Relaxed structures: Pm-3m Na3OCl(100) on P42/mnm SnO2(100)

5 cells of Na3OCl(100) on 6 of SnO2(100), with [02-1] along [010]; the film is strained by −3.0% and −4.1% in the plane and +1.6% along its normal. The learned potential PET-MAD placed the film on the substrate, for up to three pairs of terminations. DFT then relaxed up to 6 Å on each side of the interface, with the rest of the substrate held and the rest of the film rigid, and the same atoms of each slab alone.

The interface (25 Cl, 75 Na, 121 O and 48 Sn atoms), relaxed in r2SCAN+rVV10:
269
Lattice="0 9.5039 0 -9.6145 0 0 0 0 56" pbc="T T F"
O -6.41 1.725 7.454
O -3.206 1.725 7.454
O -0.001 1.725 7.454
O -6.41 6.477 7.454
O -3.206 6.477 7.454
O -0.001 6.477 7.454
Sn -8.013 2.321 8.488
Sn -4.808 2.321 8.488
Sn -1.603 2.321 8.488
Sn -8.013 7.073 8.488
Sn -4.808 7.073 8.488
Sn -1.603 7.073 8.488
O -6.41 3.425 9.348
O -3.205 3.425 9.348
O 0 3.425 9.348
O -6.41 8.177 9.348
O -3.205 8.177 9.348
O 0 8.177 9.348
O -8.013 0.973 10.005
O -4.809 0.973 10.005
O -1.604 0.973 10.005
O -8.013 5.725 10.005
O -4.809 5.725 10.005
O -1.604 5.725 10.005
Sn -6.411 0.005 10.89
Sn -3.206 0.005 10.89
Sn -0.001 0.005 10.89
Sn -6.411 4.757 10.89
Sn -3.206 4.757 10.89
Sn -0.001 4.757 10.89
O -8.013 3.822 11.798
O -4.809 3.822 11.798
O -1.604 3.822 11.798
O -8.013 8.574 11.798
O -4.809 8.574 11.798
O -1.604 8.574 11.798
O -6.41 1.451 12.349
O -3.205 1.451 12.349
O 0 1.451 12.349
O -6.41 6.203 12.349
O -3.205 6.203 12.349
O 0 6.203 12.349
Sn -8.012 2.376 13.262
Sn -4.807 2.376 13.262
Sn -1.602 2.376 13.262
Sn -8.012 7.128 13.262
Sn -4.807 7.128 13.262
Sn -1.602 7.128 13.262
O -6.41 3.3 14.186
O -3.205 3.3 14.186
O 0 3.3 14.186
O -6.41 8.052 14.186
O -3.205 8.052 14.186
O 0 8.052 14.186
O -8.012 0.923 14.714
O -4.807 0.923 14.714
O -1.602 0.923 14.714
O -8.012 5.676 14.714
O -4.807 5.676 14.714
O -1.602 5.676 14.714
Sn -6.41 0 15.638
Sn -3.205 0 15.638
Sn 0 0 15.638
Sn -6.41 4.752 15.638
Sn -3.205 4.752 15.638
Sn 0 4.752 15.638
O -8.012 3.828 16.562
O -4.807 3.828 16.562
O -1.602 3.828 16.562
O -8.012 8.58 16.562
O -4.807 8.58 16.562
O -1.602 8.58 16.562
O -6.41 1.452 17.09
O -3.205 1.452 17.09
O 0 1.452 17.09
O -6.41 6.204 17.09
O -3.205 6.204 17.09
O 0 6.204 17.09
Sn -8.012 2.376 18.014
Sn -4.807 2.376 18.014
Sn -1.602 2.376 18.014
Sn -8.012 7.128 18.014
Sn -4.807 7.128 18.014
Sn -1.602 7.128 18.014
O -6.41 3.3 18.938
O -3.205 3.3 18.938
O 0 3.3 18.938
O -6.41 8.052 18.938
O -3.205 8.052 18.938
O 0 8.052 18.938
O -8.012 0.923 19.466
O -4.807 0.923 19.466
O -1.602 0.923 19.466
O -8.012 5.676 19.466
O -4.807 5.676 19.466
O -1.602 5.676 19.466
Sn -6.41 0 20.39
Sn -3.205 0 20.39
Sn 0 0 20.39
Sn -6.41 4.752 20.39
Sn -3.205 4.752 20.39
Sn 0 4.752 20.39
O -8.022 8.573 21.236
O -4.795 8.55 21.248
O -8.017 3.793 21.282
O -4.796 3.816 21.323
O -1.599 3.798 21.323
O -1.6 8.582 21.291
O -6.409 6.162 21.844
O -6.361 1.389 21.899
O -3.196 1.428 21.907
O -0.038 1.401 21.895
O -3.167 6.211 21.85
O -0.024 6.188 21.874
Sn -8.013 2.305 22.692
Sn -4.777 7.119 22.714
Sn -8.035 7.158 22.673
Sn -4.742 2.404 22.833
Sn -1.597 7.229 22.817
Sn -1.628 2.365 22.863
O -6.416 8.146 23.404
O -9.565 3.314 23.632
O -6.442 3.33 23.552
O -9.555 8.181 23.636
O -3.241 8.151 23.633
O -3.165 3.409 23.779
O -4.82 5.805 24.288
O -1.591 5.806 24.264
O -7.947 5.873 24.251
O -7.99 1.141 24.379
O -4.795 1.086 24.411
O -1.634 1.058 24.488
Sn -9.577 4.78 24.95
Sn -6.396 9.423 24.897
Sn -6.34 4.653 24.985
Sn -0.013 9.475 25.348
Sn -3.195 4.924 25.401
Sn -3.226 9.315 25.369
O -1.544 8.263 25.948
O -5.023 8.409 25.892
O -4.861 3.818 26.021
O -7.843 8.7 26.037
O -1.362 4.213 26.237
O -7.972 4.362 26.182
Na -7.631 6.711 26.697
Na -1.799 2.2 26.84
Na -7.933 2.303 26.999
O -0.022 0.957 27.109
O -3.393 5.919 27.098
O -3.301 0.597 27.212
Na -1.221 6.382 27.367
Na -4.965 2.011 27.458
Na -4.261 7.779 27.806
Na -1.487 9.071 28.091
Na -4.964 4.672 28.202
Na -8.23 9.006 28.252
O -8.924 6.857 28.419
O -6.565 3.152 28.498
Na -8.255 4.666 28.542
Cl -5.169 6.529 30.283
Cl -3.459 2.447 30.628
Na -6.473 3.023 30.623
Na -2.534 5.284 30.642
Na -8.54 7.067 30.581
Na -0.655 1.544 30.683
Cl -1.779 8.256 30.672
Na -4.495 9.23 30.697
Cl -7.457 0.367 30.787
Cl -9.461 4.226 30.914
Na -2.622 0.497 32.908
Na -5.508 1.448 32.907
O -0.7 1.449 32.907
Na -8.39 2.397 32.908
O -6.468 3.349 32.907
Na -1.662 3.349 32.907
Na -4.545 4.298 32.908
Na -7.431 5.25 32.907
O -2.623 5.25 32.907
Na -0.699 6.199 32.908
O -8.391 7.151 32.907
Na -3.585 7.151 32.907
Na -6.467 8.1 32.908
Na -9.354 9.051 32.907
O -4.545 9.052 32.907
Cl -7.429 0.496 35.161
Na -0.7 1.448 35.159
Cl -3.583 2.397 35.161
Na -6.469 3.349 35.159
Cl -9.352 4.298 35.161
Na -2.623 5.25 35.159
Cl -5.506 6.199 35.161
Na -8.392 7.151 35.159
Cl -1.66 8.099 35.161
Na -4.546 9.051 35.159
Na -2.622 0.497 37.412
Na -5.508 1.448 37.411
O -0.7 1.449 37.412
Na -8.39 2.397 37.412
O -6.468 3.349 37.412
Na -1.662 3.349 37.411
Na -4.545 4.298 37.412
Na -7.431 5.25 37.411
O -2.623 5.25 37.412
Na -0.699 6.199 37.412
O -8.391 7.151 37.412
Na -3.585 7.151 37.411
Na -6.467 8.1 37.412
Na -9.354 9.051 37.411
O -4.545 9.052 37.412
Cl -7.429 0.496 39.665
Na -0.7 1.448 39.663
Cl -3.583 2.397 39.665
Na -6.469 3.349 39.663
Cl -9.352 4.298 39.665
Na -2.623 5.25 39.663
Cl -5.506 6.199 39.665
Na -8.392 7.151 39.663
Cl -1.66 8.099 39.665
Na -4.546 9.051 39.663
Na -2.622 0.497 41.916
Na -5.508 1.448 41.915
O -0.7 1.449 41.916
Na -8.39 2.397 41.916
O -6.468 3.349 41.916
Na -1.662 3.349 41.915
Na -4.545 4.298 41.916
Na -7.431 5.25 41.915
O -2.623 5.25 41.916
Na -0.699 6.199 41.916
O -8.391 7.151 41.916
Na -3.585 7.151 41.915
Na -6.467 8.1 41.916
Na -9.354 9.051 41.915
O -4.545 9.052 41.916
Cl -7.434 0.5 44.157
Na -0.705 1.443 44.158
Cl -3.588 2.401 44.157
Na -6.473 3.344 44.158
Cl -9.357 4.302 44.157
Na -2.627 5.245 44.158
Cl -5.511 6.202 44.157
Na -8.396 7.146 44.158
Cl -1.666 8.103 44.157
Na -4.55 9.046 44.158
Na -2.617 0.496 46.396
O -0.696 1.449 46.407
Na -5.493 1.455 46.399
Na -8.386 2.396 46.396
O -6.465 3.349 46.407
Na -1.647 3.356 46.399
Na -4.54 4.297 46.396
Na -7.416 5.256 46.399
O -2.619 5.25 46.407
Na -0.694 6.198 46.396
O -8.387 7.151 46.407
Na -3.57 7.157 46.399
Na -6.463 8.099 46.396
Na -9.339 9.058 46.399
O -4.542 9.052 46.407
Cl -7.437 0.497 48.544
Cl -3.591 2.398 48.544
Cl -9.36 4.299 48.544
Cl -5.514 6.2 48.544
Cl -1.668 8.1 48.544
Na -0.699 1.45 48.62
Na -6.468 3.35 48.62
Na -2.622 5.251 48.62
Na -8.39 7.152 48.62
Na -4.545 9.053 48.62

The strained slab of Pm-3m Na3OCl(100) alone (25 Cl, 75 Na and 25 O atoms), relaxed in r2SCAN+rVV10:
125
Lattice="0 9.5039 0 -9.6145 0 0 0 0 34.56" pbc="T T F"
Na -9.183 9.016 6.796
Na -4.377 4.281 6.99
O -0.465 1.336 7.526
Na -1.415 3.281 7.503
O -6.253 3.37 7.544
Na -7.356 5.233 7.535
O -8.286 7.191 7.523
Na -2.397 0.376 7.647
Na -5.247 1.465 7.568
O -2.493 5.157 7.553
Na -6.331 8.119 7.6
O -4.374 9.015 7.594
Na -8.138 2.299 7.718
Na -0.605 6.223 7.706
Na -3.493 7.064 7.657
Cl -9.185 4.257 9.719
Cl -7.181 0.51 9.848
Na -0.483 1.278 9.789
Cl -3.371 2.276 9.819
Na -6.159 3.411 9.79
Na -2.57 5.087 9.796
Cl -5.387 6.234 9.812
Na -8.271 7.26 9.78
Cl -1.572 8.012 9.844
Na -4.399 9.029 9.836
Na -2.45 0.458 12.051
Na -5.336 1.409 12.051
O -0.528 1.409 12.051
Na -8.219 2.358 12.051
O -6.297 3.31 12.051
Na -1.49 3.31 12.051
Na -4.373 4.259 12.051
Na -7.259 5.211 12.051
O -2.451 5.211 12.051
Na -0.527 6.16 12.051
O -8.22 7.112 12.051
Na -3.413 7.111 12.051
Na -6.296 8.061 12.051
Na -9.182 9.012 12.051
O -4.374 9.013 12.051
Cl -7.257 0.457 14.304
Na -0.528 1.409 14.303
Cl -3.411 2.358 14.304
Na -6.297 3.31 14.303
Cl -9.18 4.259 14.304
Na -2.451 5.211 14.303
Cl -5.334 6.16 14.304
Na -8.22 7.112 14.303
Cl -1.488 8.06 14.304
Na -4.374 9.012 14.303
Na -2.45 0.458 16.555
Na -5.336 1.409 16.555
O -0.528 1.409 16.555
Na -8.219 2.358 16.555
O -6.297 3.31 16.555
Na -1.49 3.31 16.555
Na -4.373 4.259 16.555
Na -7.259 5.211 16.555
O -2.451 5.211 16.555
Na -0.527 6.16 16.555
O -8.22 7.112 16.555
Na -3.413 7.111 16.555
Na -6.296 8.061 16.555
Na -9.182 9.012 16.555
O -4.374 9.013 16.555
Cl -7.257 0.457 18.808
Na -0.528 1.409 18.807
Cl -3.411 2.358 18.808
Na -6.297 3.31 18.807
Cl -9.18 4.259 18.808
Na -2.451 5.211 18.807
Cl -5.334 6.16 18.808
Na -8.22 7.112 18.807
Cl -1.488 8.06 18.808
Na -4.374 9.012 18.807
Na -2.45 0.458 21.059
Na -5.336 1.409 21.059
O -0.528 1.409 21.059
Na -8.219 2.358 21.059
O -6.297 3.31 21.059
Na -1.49 3.31 21.059
Na -4.373 4.259 21.059
Na -7.259 5.211 21.059
O -2.451 5.211 21.059
Na -0.527 6.16 21.059
O -8.22 7.112 21.059
Na -3.413 7.111 21.059
Na -6.296 8.061 21.059
Na -9.182 9.012 21.059
O -4.374 9.013 21.059
Cl -7.263 0.461 23.301
Na -0.533 1.404 23.302
Cl -3.417 2.362 23.301
Na -6.301 3.305 23.302
Cl -9.185 4.263 23.301
Na -2.456 5.206 23.302
Cl -5.34 6.163 23.301
Na -8.224 7.106 23.302
Cl -1.494 8.064 23.301
Na -4.379 9.007 23.302
Na -2.446 0.457 25.54
Na -5.322 1.416 25.543
Na -8.214 2.357 25.54
Na -1.476 3.317 25.543
Na -4.368 4.258 25.54
Na -7.244 5.217 25.543
Na -0.523 6.159 25.54
Na -3.399 7.118 25.543
Na -6.291 8.06 25.54
Na -9.167 9.019 25.543
O -0.524 1.409 25.551
O -6.293 3.31 25.551
O -2.447 5.211 25.551
O -8.216 7.112 25.551
O -4.37 9.013 25.551
Cl -7.265 0.458 27.687
Cl -3.419 2.359 27.687
Cl -9.188 4.26 27.687
Cl -5.342 6.16 27.687
Cl -1.496 8.061 27.687
Na -0.527 1.411 27.764
Na -6.296 3.311 27.764
Na -2.45 5.212 27.764
Na -8.219 7.113 27.764
Na -4.373 9.014 27.764

The interface (25 Cl, 75 Na, 121 O and 48 Sn atoms), relaxed in r2SCAN+rVV10:
269
Lattice="0 9.5039 0 -9.6145 0 0 0 0 56" pbc="T T F"
O -6.41 1.725 7.245
O -3.206 1.725 7.245
O -0.001 1.725 7.245
O -6.41 6.477 7.245
O -3.206 6.477 7.245
O -0.001 6.477 7.245
Sn -8.013 2.321 8.28
Sn -4.808 2.321 8.28
Sn -1.603 2.321 8.28
Sn -8.013 7.073 8.28
Sn -4.808 7.073 8.28
Sn -1.603 7.073 8.28
O -6.41 3.425 9.139
O -3.205 3.425 9.139
O 0 3.425 9.139
O -6.41 8.177 9.139
O -3.205 8.177 9.139
O 0 8.177 9.139
O -8.013 0.973 9.796
O -4.809 0.973 9.796
O -1.604 0.973 9.796
O -8.013 5.725 9.796
O -4.809 5.725 9.796
O -1.604 5.725 9.796
Sn -6.411 0.005 10.681
Sn -3.206 0.005 10.681
Sn -0.001 0.005 10.681
Sn -6.411 4.757 10.681
Sn -3.206 4.757 10.681
Sn -0.001 4.757 10.681
O -8.013 3.822 11.589
O -4.809 3.822 11.589
O -1.604 3.822 11.589
O -8.013 8.574 11.589
O -4.809 8.574 11.589
O -1.604 8.574 11.589
O -6.41 1.451 12.14
O -3.205 1.451 12.14
O 0 1.451 12.14
O -6.41 6.203 12.14
O -3.205 6.203 12.14
O 0 6.203 12.14
Sn -8.012 2.376 13.053
Sn -4.807 2.376 13.053
Sn -1.602 2.376 13.053
Sn -8.012 7.128 13.053
Sn -4.807 7.128 13.053
Sn -1.602 7.128 13.053
O -6.41 3.3 13.977
O -3.205 3.3 13.977
O 0 3.3 13.977
O -6.41 8.052 13.977
O -3.205 8.052 13.977
O 0 8.052 13.977
O -8.012 0.923 14.506
O -4.807 0.923 14.506
O -1.602 0.923 14.506
O -8.012 5.676 14.506
O -4.807 5.676 14.506
O -1.602 5.676 14.506
Sn -6.41 0 15.429
Sn -3.205 0 15.429
Sn 0 0 15.429
Sn -6.41 4.752 15.429
Sn -3.205 4.752 15.429
Sn 0 4.752 15.429
O -8.012 3.828 16.353
O -4.807 3.828 16.353
O -1.602 3.828 16.353
O -8.012 8.58 16.353
O -4.807 8.58 16.353
O -1.602 8.58 16.353
O -6.41 1.452 16.881
O -3.205 1.452 16.881
O 0 1.452 16.881
O -6.41 6.204 16.881
O -3.205 6.204 16.881
O 0 6.204 16.881
Sn -8.012 2.376 17.805
Sn -4.807 2.376 17.805
Sn -1.602 2.376 17.805
Sn -8.012 7.128 17.805
Sn -4.807 7.128 17.805
Sn -1.602 7.128 17.805
O -6.41 3.3 18.729
O -3.205 3.3 18.729
O 0 3.3 18.729
O -6.41 8.052 18.729
O -3.205 8.052 18.729
O 0 8.052 18.729
O -8.012 0.923 19.258
O -4.807 0.923 19.258
O -1.602 0.923 19.258
O -8.012 5.676 19.258
O -4.807 5.676 19.258
O -1.602 5.676 19.258
Sn -6.41 0 20.181
Sn -3.205 0 20.181
Sn 0 0 20.181
Sn -6.41 4.752 20.181
Sn -3.205 4.752 20.181
Sn 0 4.752 20.181
O -8.007 3.829 21.104
O -4.81 3.836 21.109
O -1.605 3.823 21.111
O -8.014 8.584 21.111
O -4.808 8.579 21.105
O -1.601 8.585 21.116
O -6.425 6.193 21.647
O -6.406 1.443 21.657
O -3.203 1.437 21.66
O -0.008 1.434 21.656
O -3.189 6.195 21.653
O -0.003 6.188 21.674
Sn -8.012 2.378 22.541
Sn -4.805 2.391 22.549
Sn -4.809 7.114 22.534
Sn -1.606 2.364 22.572
Sn -8.017 7.134 22.562
Sn -1.597 7.146 22.57
O -9.609 3.344 23.425
O -6.409 3.324 23.505
O -3.213 3.341 23.471
O -9.603 8.098 23.504
O -6.408 8.082 23.455
O -3.221 8.081 23.467
O -8.035 1.039 24.081
O -4.789 1.059 24.09
O -8.009 5.801 24.133
O -4.814 5.755 24.052
O -1.601 5.839 24.147
O -1.605 1.035 24.163
Sn -3.197 4.716 24.949
Sn -0.003 4.681 24.92
Sn -6.412 9.497 24.881
Sn -6.417 4.712 24.98
Sn -3.216 9.415 24.969
Sn -9.609 9.454 25.021
O -1.593 3.964 25.9
O -8.038 4.044 26.009
O -1.613 8.752 26.03
O -4.863 8.895 26.013
O -4.795 4.329 26.145
O -7.953 8.952 26.076
Na -8.595 3.567 28.255
Na -1.301 7.768 28.26
Na -6.707 9.173 28.254
Na -4.874 5.3 28.39
Cl -0.185 0.928 28.548
Na -2.995 1.846 28.489
Cl -7.669 6.419 28.529
Cl -5.863 2.544 28.652
Cl -2.161 4.622 28.792
Cl -3.9 8.407 28.842
Na -0.092 5.553 30.362
Na -8.746 8.368 30.434
Na -7.822 1.708 30.533
Na -1.081 2.743 30.641
O -8.752 3.643 30.636
Na -6.835 4.571 30.637
Na -5.857 7.419 30.589
O -1.043 7.456 30.627
O -6.85 9.309 30.645
Na -4.921 0.771 30.67
O -4.922 5.516 30.721
Na -2.982 6.487 30.66
O -2.988 1.744 30.754
Na -3.958 3.631 30.809
Na -2.022 9.35 30.773
Na -8.765 3.66 32.903
Na -0.978 7.38 32.901
Na -6.89 9.317 32.907
Cl -0.111 0.786 33.003
Na -2.979 1.725 32.971
Cl -5.877 2.676 33.003
Cl -2.035 4.585 33.023
Na -4.941 5.575 32.953
Cl -7.783 6.476 33.025
Cl -3.94 8.382 33.011
Na -4.91 0.778 35.193
Na -7.796 1.729 35.192
O -2.988 1.729 35.193
Na -1.064 2.678 35.193
O -8.756 3.63 35.193
Na -3.95 3.63 35.192
Na -6.832 4.579 35.193
O -4.91 5.531 35.193
Na -0.104 5.531 35.192
Na -2.987 6.48 35.193
Na -5.873 7.431 35.192
O -1.065 7.432 35.193
Na -8.755 8.381 35.193
O -6.833 9.333 35.193
Na -2.027 9.332 35.192
Cl -0.102 0.777 37.446
Na -2.988 1.729 37.445
Cl -5.871 2.678 37.446
Na -8.757 3.63 37.445
Cl -2.025 4.579 37.446
Na -4.911 5.531 37.445
Cl -7.794 6.479 37.446
Na -1.065 7.431 37.445
Cl -3.948 8.38 37.446
Na -6.834 9.332 37.445
Na -4.91 0.778 39.697
Na -7.796 1.729 39.697
O -2.988 1.729 39.697
Na -1.064 2.678 39.697
O -8.756 3.63 39.697
Na -3.95 3.63 39.697
Na -6.832 4.579 39.697
O -4.91 5.531 39.697
Na -0.104 5.531 39.697
Na -2.987 6.48 39.697
Na -5.873 7.431 39.697
O -1.065 7.432 39.697
Na -8.755 8.381 39.697
O -6.833 9.333 39.697
Na -2.027 9.332 39.697
Na -2.988 1.729 41.949
Na -8.757 3.63 41.949
Na -4.911 5.531 41.949
Na -1.065 7.431 41.949
Na -6.834 9.332 41.949
Cl -0.102 0.777 41.95
Cl -5.871 2.678 41.95
Cl -2.025 4.579 41.95
Cl -7.794 6.479 41.95
Cl -3.948 8.38 41.95
Na -4.91 0.778 44.201
Na -7.796 1.729 44.201
O -2.988 1.729 44.201
Na -1.064 2.678 44.201
O -8.756 3.63 44.201
Na -3.95 3.63 44.201
Na -6.832 4.579 44.201
O -4.91 5.531 44.201
Na -0.104 5.531 44.201
Na -2.987 6.48 44.201
Na -5.873 7.431 44.201
O -1.065 7.432 44.201
Na -8.755 8.381 44.201
O -6.833 9.333 44.201
Na -2.027 9.332 44.201
Na -2.991 1.726 46.448
Na -8.76 3.627 46.448
Na -4.914 5.527 46.448
Na -1.069 7.428 46.448
Na -6.837 9.329 46.448
Cl -0.104 0.78 46.482
Cl -5.872 2.681 46.482
Cl -2.026 4.582 46.482
Cl -7.795 6.482 46.482
Cl -3.949 8.383 46.482
O -2.988 1.728 48.688
O -8.757 3.629 48.688
O -4.911 5.53 48.688
O -1.065 7.431 48.688
O -6.834 9.332 48.688
Na -4.904 0.772 48.752
Na -7.793 1.729 48.757
Na -1.058 2.673 48.752
Na -3.947 3.63 48.757
Na -6.827 4.574 48.752
Na -0.101 5.531 48.757
Na -2.981 6.475 48.752
Na -5.87 7.432 48.757
Na -8.75 8.376 48.752
Na -2.024 9.332 48.757

The strained slab of Pm-3m Na3OCl(100) alone (25 Cl, 75 Na and 25 O atoms), relaxed in r2SCAN+rVV10:
125
Lattice="0 9.5039 0 -9.6145 0 0 0 0 33.6" pbc="T T F"
Na -2.989 1.728 6.64
Na -8.757 3.628 6.64
Na -4.911 5.529 6.64
Na -1.066 7.43 6.64
Na -6.834 9.331 6.64
Cl -0.104 0.777 6.69
Cl -5.873 2.678 6.69
Cl -2.027 4.578 6.69
Cl -7.796 6.479 6.69
Cl -3.95 8.38 6.69
Na -4.91 0.774 8.875
Na -7.797 1.726 8.877
O -2.988 1.727 8.865
Na -1.064 2.675 8.875
O -8.757 3.628 8.865
Na -3.951 3.627 8.877
Na -6.833 4.576 8.875
O -4.911 5.528 8.865
Na -0.105 5.527 8.877
Na -2.987 6.476 8.875
Na -5.874 7.428 8.877
O -1.065 7.429 8.865
Na -8.756 8.377 8.875
O -6.834 9.33 8.865
Na -2.028 9.329 8.877
Cl -0.103 0.777 11.128
Na -2.989 1.727 11.12
Cl -5.872 2.678 11.128
Na -8.757 3.627 11.12
Cl -2.026 4.579 11.128
Na -4.911 5.528 11.12
Cl -7.795 6.48 11.128
Na -1.066 7.429 11.12
Cl -3.949 8.381 11.128
Na -6.834 9.33 11.12
Na -4.909 0.776 13.37
Na -7.796 1.727 13.37
O -2.987 1.728 13.37
Na -1.063 2.676 13.37
O -8.756 3.628 13.37
Na -3.95 3.628 13.37
Na -6.832 4.577 13.37
O -4.91 5.529 13.37
Na -0.104 5.529 13.37
Na -2.986 6.478 13.37
Na -5.873 7.429 13.37
O -1.064 7.43 13.37
Na -8.755 8.379 13.37
O -6.833 9.331 13.37
Na -2.027 9.33 13.37
Cl -0.102 0.775 15.624
Na -2.988 1.727 15.622
Cl -5.871 2.676 15.624
Na -8.756 3.628 15.622
Cl -2.025 4.577 15.624
Na -4.911 5.529 15.622
Cl -7.794 6.477 15.624
Na -1.065 7.429 15.622
Cl -3.948 8.378 15.624
Na -6.833 9.33 15.622
Na -4.909 0.776 17.875
Na -7.796 1.727 17.874
O -2.987 1.728 17.874
Na -1.063 2.676 17.875
O -8.756 3.628 17.874
Na -3.95 3.628 17.874
Na -6.832 4.577 17.875
O -4.91 5.529 17.874
Na -0.104 5.529 17.874
Na -2.986 6.478 17.875
Na -5.873 7.429 17.874
O -1.064 7.43 17.874
Na -8.755 8.379 17.875
O -6.833 9.331 17.874
Na -2.027 9.33 17.874
Cl -0.102 0.775 20.128
Na -2.988 1.727 20.126
Cl -5.871 2.676 20.128
Na -8.756 3.628 20.126
Cl -2.025 4.577 20.128
Na -4.911 5.529 20.126
Cl -7.794 6.477 20.128
Na -1.065 7.429 20.126
Cl -3.948 8.378 20.128
Na -6.833 9.33 20.126
Na -4.909 0.776 22.379
Na -7.796 1.727 22.378
O -2.987 1.728 22.378
Na -1.063 2.676 22.379
O -8.756 3.628 22.378
Na -3.95 3.628 22.378
Na -6.832 4.577 22.379
O -4.91 5.529 22.378
Na -0.104 5.529 22.378
Na -2.986 6.478 22.379
Na -5.873 7.429 22.378
O -1.064 7.43 22.378
Na -8.755 8.379 22.379
O -6.833 9.331 22.378
Na -2.027 9.33 22.378
Na -2.991 1.724 24.625
Na -8.76 3.624 24.625
Na -4.914 5.525 24.625
Na -1.068 7.426 24.625
Na -6.837 9.327 24.625
Cl -0.103 0.778 24.66
Cl -5.872 2.679 24.66
Cl -2.026 4.58 24.66
Cl -7.795 6.48 24.66
Cl -3.949 8.381 24.66
Na -4.904 0.77 26.93
Na -7.793 1.727 26.934
O -2.987 1.726 26.865
Na -1.058 2.671 26.93
O -8.756 3.627 26.865
Na -3.947 3.628 26.934
Na -6.827 4.572 26.93
O -4.91 5.528 26.865
Na -0.101 5.529 26.934
Na -2.981 6.473 26.93
Na -5.87 7.43 26.934
O -1.065 7.429 26.865
Na -8.749 8.373 26.93
O -6.833 9.329 26.865
Na -2.024 9.33 26.934
